Relaxed structures: Fm-3m MgSe(100) on F-43m DyNiSb(100)

5 cells of MgSe(100) on 4 of DyNiSb(100), with [031] along [01-1]; the film is strained by +3.3% and +3.3% in the plane and −1.6% along its normal. The learned potential PET-MAD placed the film on the substrate, for up to three pairs of terminations. DFT then relaxed up to 6 Å on each side of the interface, with the rest of the substrate held and the rest of the film rigid, and the same atoms of each slab alone.

The interface (28 Dy, 35 Mg, 28 Ni, 28 Sb and 35 Se atoms), relaxed in r2SCAN+rVV10:
154
Lattice="0 8.9006 0 -8.9006 0 0 0 0 53.76" pbc="T T F"
Ni -6.674 0.003 7.214
Ni -2.224 4.453 7.214
Dy -4.367 0.003 8.404
Dy -0.086 0.004 8.404
Sb -6.678 2.218 8.361
Sb -2.228 2.236 8.364
Dy -8.818 4.453 8.404
Dy -4.537 4.454 8.404
Sb -6.679 6.686 8.364
Sb -2.227 6.668 8.361
Ni -4.45 2.228 9.979
Ni 0 2.228 9.979
Ni -4.451 6.678 9.979
Ni 0 6.678 9.979
Sb -4.445 0 11.544
Sb -0.01 0.001 11.544
Dy -6.676 2.219 11.543
Dy -2.227 2.232 11.543
Sb -8.895 4.45 11.544
Sb -4.461 4.451 11.544
Dy -6.677 6.683 11.543
Dy -2.225 6.669 11.543
Ni -6.675 0 13.116
Ni -2.225 0 13.116
Ni -6.675 4.45 13.116
Ni -2.225 4.45 13.116
Dy -4.45 0 14.689
Dy 0 0 14.689
Sb -6.675 2.225 14.689
Sb -2.225 2.225 14.689
Dy -4.45 4.45 14.689
Dy 0 4.45 14.689
Sb -6.675 6.675 14.689
Sb -2.225 6.675 14.689
Ni -4.45 2.225 16.263
Ni 0 2.225 16.263
Ni -4.45 6.675 16.263
Ni 0 6.675 16.263
Sb -4.45 0 17.836
Sb 0 0 17.836
Dy -6.675 2.225 17.836
Dy -2.225 2.225 17.836
Sb -4.45 4.45 17.836
Sb 0 4.45 17.836
Dy -6.675 6.675 17.836
Dy -2.225 6.675 17.836
Ni -6.675 0 19.41
Ni -2.225 0 19.41
Ni -6.675 4.45 19.41
Ni -2.225 4.45 19.41
Dy -4.45 0 20.983
Dy 0 0 20.983
Sb -6.675 2.225 20.983
Sb -2.225 2.225 20.983
Dy -4.45 4.45 20.983
Dy 0 4.45 20.983
Sb -6.675 6.675 20.983
Sb -2.225 6.675 20.983
Ni -4.45 2.225 22.556
Ni 0 2.225 22.556
Ni -4.45 6.675 22.556
Ni 0 6.675 22.556
Sb -4.456 0.019 24.149
Dy -6.691 2.212 24.106
Dy -2.214 2.233 24.103
Sb -4.453 4.426 24.146
Dy -6.661 6.659 24.108
Dy -2.246 6.685 24.107
Sb -0.004 4.467 24.155
Sb -0.004 8.879 24.151
Ni -2.24 0.029 25.709
Ni -6.681 4.407 25.714
Ni -2.222 4.455 25.702
Ni -6.69 8.892 25.706
Sb -6.809 2.147 27.227
Sb -2.118 2.292 27.214
Sb -6.566 6.631 27.206
Sb -2.368 6.705 27.209
Dy -4.453 4.297 27.339
Dy -8.883 4.636 27.349
Dy -0.049 8.7 27.328
Dy -4.467 0.138 27.353
Ni -0.023 2.205 28.819
Ni -4.478 6.661 28.797
Se -3.726 4.778 30.228
Se -5.293 8.517 30.236
Mg -4.65 2.236 30.315
Mg -6.45 5.771 30.324
Se -0.049 6.632 30.318
Mg -2.534 7.543 30.326
Se -1.71 1.17 30.379
Se -7.282 3.224 30.408
Mg -7.913 0.407 30.482
Mg -1.159 3.922 30.458
Mg -1.797 1.262 33.024
Se -4.503 2.193 32.992
Mg -7.228 3.12 33.042
Mg -3.687 4.855 33.024
Se -6.271 5.798 33.013
Mg -0.056 6.633 33.008
Se -2.738 7.486 33.009
Mg -5.325 8.428 33.021
Se -7.999 0.401 33.066
Se -1.016 3.98 33.055
Mg -8.066 0.412 35.709
Se -1.836 1.302 35.709
Mg -4.506 2.192 35.709
Se -7.176 3.082 35.709
Mg -0.946 3.972 35.709
Se -3.616 4.862 35.709
Mg -6.286 5.752 35.709
Se -0.056 6.643 35.709
Mg -2.726 7.533 35.709
Se -5.396 8.423 35.709
Se -8.066 0.412 38.391
Mg -1.836 1.302 38.391
Se -4.506 2.192 38.391
Mg -7.176 3.082 38.391
Se -0.946 3.972 38.391
Mg -3.616 4.862 38.391
Se -6.286 5.752 38.391
Mg -0.056 6.643 38.391
Se -2.726 7.533 38.391
Mg -5.396 8.423 38.391
Mg -8.066 0.412 41.073
Se -1.836 1.302 41.073
Mg -4.506 2.192 41.073
Se -7.176 3.082 41.073
Mg -0.946 3.972 41.073
Se -3.616 4.862 41.073
Mg -6.286 5.752 41.073
Se -0.056 6.643 41.073
Mg -2.726 7.533 41.073
Se -5.396 8.423 41.073
Se -8.066 0.408 43.72
Se -4.506 2.188 43.72
Se -0.946 3.968 43.72
Se -6.286 5.748 43.72
Se -2.726 7.528 43.72
Mg -1.826 1.305 43.809
Mg -7.166 3.085 43.809
Mg -3.606 4.865 43.809
Mg -0.046 6.646 43.809
Mg -5.386 8.426 43.809
Mg -8.061 0.415 46.31
Mg -4.5 2.195 46.31
Mg -0.94 3.975 46.31
Mg -6.28 5.755 46.31
Mg -2.72 7.536 46.31
Se -1.833 1.298 46.507
Se -7.174 3.079 46.507
Se -3.613 4.859 46.507
Se -0.053 6.639 46.507
Se -5.394 8.419 46.507

The strained slab of Fm-3m MgSe(100) alone (35 Mg and 35 Se atoms), relaxed in r2SCAN+rVV10:
70
Lattice="0 8.9006 0 -8.9006 0 0 0 0 30.24" pbc="T T F"
Se -1.849 1.287 7.004
Se -7.189 3.067 7.004
Se -3.629 4.847 7.004
Se -0.069 6.627 7.004
Se -5.409 8.408 7.004
Mg -8.078 0.401 7.202
Mg -4.518 2.181 7.202
Mg -0.958 3.961 7.202
Mg -6.298 5.741 7.202
Mg -2.738 7.521 7.202
Mg -1.845 1.289 9.703
Mg -7.185 3.07 9.703
Mg -3.625 4.85 9.703
Mg -0.065 6.63 9.703
Mg -5.405 8.41 9.703
Se -8.079 0.396 9.792
Se -4.518 2.176 9.792
Se -0.958 3.956 9.792
Se -6.298 5.737 9.792
Se -2.738 7.517 9.792
Mg -8.079 0.4 12.438
Se -1.849 1.29 12.438
Mg -4.519 2.18 12.438
Se -7.189 3.071 12.438
Mg -0.959 3.961 12.438
Se -3.629 4.851 12.438
Mg -6.299 5.741 12.438
Se -0.069 6.631 12.438
Mg -2.739 7.521 12.438
Se -5.409 8.411 12.438
Se -8.079 0.4 15.12
Mg -1.849 1.29 15.12
Se -4.519 2.18 15.12
Mg -7.189 3.071 15.12
Se -0.959 3.961 15.12
Mg -3.629 4.851 15.12
Se -6.299 5.741 15.12
Mg -0.069 6.631 15.12
Se -2.739 7.521 15.12
Mg -5.409 8.411 15.12
Mg -8.079 0.4 17.802
Se -1.849 1.29 17.802
Mg -4.519 2.18 17.802
Se -7.189 3.071 17.802
Mg -0.959 3.961 17.802
Se -3.629 4.851 17.802
Mg -6.299 5.741 17.802
Se -0.069 6.631 17.802
Mg -2.739 7.521 17.802
Se -5.409 8.411 17.802
Se -8.079 0.396 20.449
Se -4.519 2.176 20.449
Se -0.958 3.956 20.449
Se -6.299 5.736 20.449
Se -2.738 7.516 20.449
Mg -1.839 1.293 20.538
Mg -7.179 3.074 20.538
Mg -3.619 4.854 20.538
Mg -0.059 6.634 20.538
Mg -5.399 8.414 20.538
Mg -8.073 0.403 23.039
Mg -4.513 2.183 23.039
Mg -0.953 3.963 23.039
Mg -6.293 5.744 23.039
Mg -2.733 7.524 23.039
Se -1.846 1.287 23.236
Se -7.186 3.067 23.236
Se -3.626 4.847 23.236
Se -0.066 6.627 23.236
Se -5.406 8.407 23.236
